Relaxed surfaces of LiAuF6 (R-3)

Miller indices refer to the conventional cell with roughly a = 4.9 Å, c = 13.6 Å. A slab's termination, or an adsorbate's site, needn't be the most stable one. Unless it was free, the lattice is the bulk crystal's, which may come from another functional.

A (01-12) slab (3 Au, 18 F and 3 Li atoms), relaxed in r2SCAN+rVV10:
24
Lattice="4.8662 0 0 0 5.3297 0 0 0 24.8653" pbc="T T F"
F 4.155 0.218 7.075
F 0.841 2.061 8.262
F 1.542 4.768 8.277
Au 0.001 0.434 8.81
Li 2.373 3.124 8.957
F 3.321 1.431 9.321
F 4.034 4.127 9.335
F 0.73 0.664 10.579
F 1.634 3.32 10.717
F 3.966 2.581 11.84
F 3.237 5.186 11.865
Li 0 0.887 12.433
Au 2.433 3.551 12.433
F 1.629 1.917 13.001
F 0.901 4.522 13.025
F 3.232 3.782 14.148
F 4.136 1.11 14.286
F 1.545 0.342 15.544
F 0.832 2.976 15.53
Li 2.493 3.979 15.908
Au 4.865 1.339 16.055
F 3.324 2.335 16.588
F 4.025 5.042 16.604
F 0.711 1.555 17.79

A (11-26) slab (7 Au, 42 F and 7 Li atoms), relaxed in r2SCAN+rVV10:
56
Lattice="7.217 0 0 -3.2811 7.7636 0 0 0 26.8882" pbc="T T F"
F 0.467 6.128 7.006
F 1.373 3.619 7.155
F 2.844 5.585 8.161
Au 1.04 4.992 8.399
F -0.765 4.382 8.602
Li 4.684 5.158 8.663
F 0.279 1.607 8.774
F -1.965 6.936 8.755
F 0.701 6.405 9.673
F 1.646 3.847 9.827
F 2.728 1.164 9.874
Au 0.964 0.469 10.115
Li 4.537 0.388 10.241
F 3.14 7.515 10.328
F 5.199 2.275 10.444
F 4.21 4.755 10.445
F 0.617 1.772 11.462
F -0.568 4.309 11.522
F -1.635 7.047 11.475
Li 1.297 3.62 11.726
Au 4.901 3.596 11.798
F 4.218 0.219 12.13
F 3.145 2.896 12.06
F 1.944 5.485 12.087
F 5.587 2.44 13.147
F 4.588 4.925 13.126
F 3.389 7.501 13.179
Li -1.972 6.792 13.444
Au 1.637 6.792 13.444
F 0.968 3.381 13.741
F -0.115 6.083 13.709
F 1.967 0.895 13.762
F 4.61 0.335 14.801
F 3.41 2.924 14.828
F 2.337 5.601 14.758
Au 1.654 2.225 15.09
Li 5.257 2.201 15.162
F -0.094 1.511 15.366
F -1.279 4.049 15.427
F -2.308 6.537 15.413
F 2.345 1.066 16.443
F 1.356 3.545 16.444
Li 2.017 5.432 16.647
F 0.133 6.069 16.56
Au -1.626 5.351 16.773
F 3.827 4.656 17.014
F 4.909 1.973 17.061
F 2.572 7.179 17.215
F -0.941 4.213 18.114
F -1.978 6.648 18.133
Li 1.871 0.662 18.225
F 0.103 1.439 18.287
Au 5.514 0.828 18.489
F 3.711 0.235 18.727
F 5.182 2.202 19.734
F 2.806 7.456 19.882

A (0001) slab (6 Au, 36 F and 6 Li atoms), relaxed in r2SCAN+rVV10:
48
Lattice="4.8662 0 0 0 8.4285 0 0 0 27.807" pbc="T T F"
F 1.609 0.21 8.245
F 3.996 1.436 8.296
F 1.68 2.853 8.3
F 4.09 4.189 8.322
F 1.533 5.506 8.264
F 4.152 6.903 8.266
Li 4.86 8.381 9.227
Au 2.435 1.511 9.369
Au 0.01 5.527 9.373
F 3.247 0.079 10.417
F 0.837 1.432 10.445
F 0.8 6.989 10.408
F 3.235 2.784 10.543
F 0.771 4.212 10.533
F 3.322 5.618 10.517
Li 2.44 6.977 11.593
Li 4.865 2.845 11.671
F 4.124 1.356 12.784
F 1.632 2.872 12.808
F 3.994 4.192 12.808
F 1.678 5.579 12.803
F 4.061 7.111 12.78
F 1.546 8.385 12.782
Au 0 0 13.904
Au 2.433 4.214 13.904
F 3.32 0.043 15.025
F 0.805 1.317 15.027
F 3.188 2.85 15.004
F 0.873 4.237 14.999
F 3.234 5.557 14.999
F 0.742 7.072 15.023
Li 0.002 5.583 16.136
Li 2.426 1.452 16.214
F 1.544 2.81 17.29
F 4.095 4.217 17.274
F 1.632 5.645 17.264
F 4.067 1.44 17.399
F 4.029 6.997 17.362
F 1.619 8.35 17.39
Au 4.856 2.902 18.434
Au 2.432 6.918 18.438
Li 0.006 0.048 18.58
F 0.714 1.526 19.541
F 3.333 2.922 19.543
F 0.776 4.239 19.485
F 3.186 5.576 19.507
F 0.87 6.992 19.511
F 3.257 8.219 19.562

A (2-1-16) slab (7 Au, 42 F and 7 Li atoms), relaxed in r2SCAN+rVV10:
56
Lattice="7.217 0 0 -3.2811 7.7636 0 0 0 27.9061" pbc="T T F"
F 0.029 2.868 7.061
F 0.926 4.882 8.574
F 2.136 2.523 8.677
F 0.027 7.577 8.788
Au 0.333 3.122 8.904
F -1.473 3.737 9.087
F -0.276 1.317 9.227
Li 3.896 3.117 9.203
F 4.321 1.72 10.366
F 3.298 4.458 10.409
F 2.098 7.04 10.398
Au 0.333 7.73 10.644
Li 7.162 0.098 10.704
F 0.647 3.356 10.796
F 1.851 0.662 10.866
F -0.365 5.981 10.922
F 5.366 3.904 12.009
F 4.285 6.37 11.973
F 6.507 1.25 12.091
Li 0.036 4.535 12.236
Au 3.615 4.609 12.292
F 3.922 0.148 12.537
F 2.953 2.843 12.582
F 1.855 5.292 12.564
F 1.423 0.689 13.65
F 0.34 3.149 13.65
F -0.66 5.757 13.746
Au -0.327 1.387 13.953
Li 3.281 1.387 13.953
F 3.941 4.78 14.16
F 5.139 2.084 14.256
F 2.941 7.388 14.256
F 1.426 5.245 15.342
F 0.328 7.694 15.324
F 2.641 2.626 15.369
Au -0.334 5.928 15.614
Li 3.245 6.002 15.67
F 0.055 1.523 15.815
F -1.004 4.167 15.933
F -2.085 6.633 15.897
F 4.711 2.111 17.04
F 3.647 4.556 16.984
F 2.634 7.181 17.11
Li -0.599 2.676 17.202
Au 2.948 2.807 17.262
F 2.241 1.054 17.541
F 1.183 3.497 17.508
F -0.017 6.079 17.497
F -0.378 1.457 18.679
Li -0.615 7.42 18.703
F -2.463 6.8 18.819
Au 2.948 7.415 19.002
F 3.254 2.96 19.118
F 4.426 0.251 19.229
F 2.355 5.655 19.332
F 3.252 7.669 20.845

A (01-12) slab (5 Au, 30 F and 5 Li atoms), relaxed in r2SCAN+rVV10 with the first 14 atoms held:
40
Lattice="4.8662 0 0 0 5.3297 0 0 0 32.0276" pbc="T T F"
F 1.629 1.908 12.975
F 0.881 4.513 12.99
F 3.18 3.778 14.174
F 4.119 1.103 14.272
F 1.552 0.369 15.457
F 0.805 2.973 15.471
Au 0 1.33 16.014
Li 2.433 3.995 16.014
F 3.315 2.291 16.571
F 4.062 5.016 16.556
F 0.747 1.557 17.755
F 1.686 4.211 17.854
F 3.985 3.477 19.038
F 3.238 0.752 19.053
F 4.166 0.226 7.057
F 0.858 2.066 8.239
F 1.556 4.773 8.253
Au 0.017 0.44 8.79
Li 2.39 3.131 8.938
F 3.341 1.438 9.31
F 4.049 4.135 9.322
F 0.747 0.667 10.558
F 1.666 3.324 10.702
F 3.978 2.588 11.864
F 3.237 5.191 11.883
Li 0.013 0.882 12.395
Au 2.432 3.551 12.435
Li 4.853 1.777 19.633
Au 2.434 4.438 19.592
F 1.629 2.798 20.144
F 0.888 0.072 20.163
F 3.2 4.665 21.325
F 4.119 1.992 21.47
F 1.526 1.222 22.718
F 0.817 3.854 22.706
Li 2.476 4.859 23.09
Au 4.849 2.219 23.238
F 4.008 0.594 23.788
F 3.311 3.216 23.774
F 0.7 2.433 24.971
